Relaxed surfaces of Tm3Rh2Ge2 (Pbcm)

Miller indices refer to the conventional cell with roughly a = 5.5 Å, b = 7.8 Å, c = 13.2 Å. A slab's termination, or an adsorbate's site, needn't be the most stable one. Unless it was free, the lattice is the bulk crystal's, which may come from another functional.

A (100) slab (16 Ge, 16 Rh and 24 Tm atoms), relaxed in RPBE:
56
Lattice="7.7853 0 0 0 13.2774 0 0 0 25.0762" pbc="T T F"
Ge 0.989 3.319 7.686
Ge 2.904 9.958 7.686
Tm 3.111 1.32 7.94
Tm 3.111 5.319 7.94
Tm 0.782 7.959 7.94
Tm 0.782 11.957 7.94
Rh 0.309 1.219 8.934
Rh 0.309 5.419 8.934
Rh 3.583 7.858 8.934
Rh 3.583 12.058 8.934
Ge 5.839 0 8.975
Ge 5.839 6.639 8.975
Tm 6.049 3.319 9.052
Tm 5.629 9.958 9.052
Rh 4.185 1.24 10.512
Tm 2.081 3.319 10.487
Rh 4.185 5.398 10.512
Rh 7.493 7.879 10.512
Tm 1.811 9.958 10.487
Rh 7.493 12.037 10.512
Ge 1.946 0 10.594
Ge 1.946 6.639 10.594
Tm 7.073 1.345 11.705
Tm 7.073 5.294 11.705
Tm 4.604 7.983 11.705
Tm 4.604 11.933 11.705
Ge 4.883 3.319 11.819
Ge 6.795 9.958 11.819
Ge 0.991 3.319 13.258
Ge 2.902 9.958 13.258
Tm 3.181 1.345 13.372
Tm 3.181 5.294 13.372
Tm 0.712 7.983 13.372
Tm 0.712 11.933 13.372
Ge 5.839 0 14.482
Ge 5.839 6.639 14.482
Rh 0.292 1.24 14.564
Tm 5.974 3.319 14.59
Rh 0.292 5.398 14.564
Rh 3.6 7.879 14.564
Tm 5.704 9.958 14.59
Rh 3.6 12.037 14.564
Tm 2.157 3.319 16.024
Tm 1.736 9.958 16.024
Ge 1.946 0 16.101
Rh 4.202 1.219 16.142
Rh 4.202 5.419 16.142
Ge 1.946 6.639 16.101
Rh 7.476 7.858 16.142
Rh 7.476 12.058 16.142
Tm 7.003 1.32 17.136
Tm 7.003 5.319 17.136
Tm 4.675 7.959 17.136
Tm 4.675 11.957 17.136
Ge 4.881 3.319 17.39
Ge 6.796 9.958 17.39

A (100) slab with C added as an adsorbate (1 C, 16 Ge, 16 Rh and 24 Tm atoms), relaxed in RPBE with the first 34 atoms held:
57
Lattice="7.7853 0 0 0 13.2774 0 0 0 25.0762" pbc="T T F"
Ge 0.989 3.319 6.436
Ge 2.904 9.958 6.436
Tm 3.111 1.32 6.69
Tm 3.111 5.319 6.69
Tm 0.782 7.959 6.69
Tm 0.782 11.957 6.69
Ge 5.839 0 7.725
Rh 0.309 1.219 7.684
Rh 0.309 5.419 7.684
Ge 5.839 6.639 7.725
Rh 3.583 7.858 7.684
Rh 3.583 12.058 7.684
Tm 6.049 3.319 7.802
Tm 5.629 9.958 7.802
Tm 2.081 3.319 9.237
Tm 1.811 9.958 9.237
Ge 1.946 0 9.344
Rh 4.185 1.24 9.262
Rh 4.185 5.398 9.262
Ge 1.946 6.639 9.344
Rh 7.493 7.879 9.262
Rh 7.493 12.037 9.262
Tm 7.073 1.345 10.455
Tm 7.073 5.294 10.455
Tm 4.604 7.983 10.455
Tm 4.604 11.933 10.455
Ge 4.883 3.319 10.569
Ge 6.795 9.958 10.569
Ge 0.991 3.319 12.008
Ge 2.902 9.958 12.008
Tm 3.181 1.345 12.122
Tm 3.181 5.294 12.122
Tm 0.712 7.983 12.122
Tm 0.712 11.933 12.122
Rh 0.299 1.231 13.297
Tm 5.981 3.319 13.333
Rh 0.299 5.407 13.298
Ge 5.864 6.655 13.282
Rh 3.619 7.821 13.257
Rh 3.619 12.095 13.257
Ge 5.864 13.261 13.282
Tm 5.623 9.958 13.491
Ge 1.986 0.013 14.834
Tm 2.204 3.32 14.78
Ge 1.986 6.625 14.834
Tm 2.025 9.958 14.81
Rh 4.219 1.22 14.873
Rh 4.22 5.419 14.873
Rh 7.521 7.895 14.926
Rh 7.521 12.021 14.926
C 4.22 9.958 15.461
Tm 7.104 1.362 15.861
Tm 7.104 5.276 15.861
Ge 4.938 3.319 16.13
Tm 4.797 7.907 16.064
Tm 4.797 12.009 16.064
Ge 6.977 9.958 16.267
